Relaxed point defects in ZnGaAlGeP4 (I-4)

Each is one defect in a periodic cell, named by the atoms that it adds and removes. Nearby atoms may have rearranged, and its site needn't be the most stable one. Unless it was free, the lattice is the bulk crystal's, which may come from another functional.

Si in place of one P atom (Al6Ga6Ge6P23SiZn6, atomic moments summing to 0.5 μB), loosely relaxed in r2SCAN+rVV10:
48
Lattice="2.715 -8.1451 -5.4215 2.715 8.1451 -5.4215 8.1451 -2.715 5.4215" pbc="T T T"
Al 5.446 -2.708 -8.14
Al 5.39 2.713 -8.12
P 4.077 -4.071 -6.787
P 6.828 -1.362 -6.761
P 4.054 1.321 -6.754
Ga 5.442 -5.429 -5.418
Zn 2.733 -2.717 -5.422
Zn 8.166 -2.723 -5.411
Ga 5.451 -0.018 -5.414
Zn 2.718 2.718 -5.416
Si 4.087 -6.835 -4.13
P 6.801 -4.057 -4.075
P 12.193 -4.076 -4.081
P 4.093 -1.372 -4.068
P 9.536 -1.375 -4.08
P 6.799 1.364 -4.084
P 4.099 4.056 -4.087
Ge 5.439 -8.131 -2.695
Al 8.148 -5.438 -2.704
Ge 5.445 -2.724 -2.718
Ge 10.863 -2.724 -2.712
Al 2.729 0.014 -2.705
Al 8.162 -0.008 -2.717
Ge 5.451 2.711 -2.73
P 9.509 -9.495 -1.377
P 4.094 -4.07 -1.365
P 6.781 -1.374 -1.351
P 4.117 1.39 -1.366
P 9.528 1.373 -1.355
P 6.782 4.057 -1.362
P 6.801 -6.812 -1.329
P 9.527 -4.061 -1.347
P 1.35 -1.365 -1.345
Ga 8.168 -8.148 0.007
Zn 5.445 -5.435 -0.007
Ga 2.729 -2.713 0.007
Ga 8.159 -2.711 0.004
Zn 5.429 -0.006 -0.004
Ga 8.132 2.706 0.002
Zn 10.812 5.415 -0.011
P 9.495 -6.762 1.345
P 6.807 -4.084 1.334
P 4.067 -1.346 1.343
P 6.797 1.335 1.344
P 9.497 -1.334 1.35
Ge 8.151 -5.419 2.709
Al 5.431 -2.718 2.694
Ge 8.15 0.007 2.716
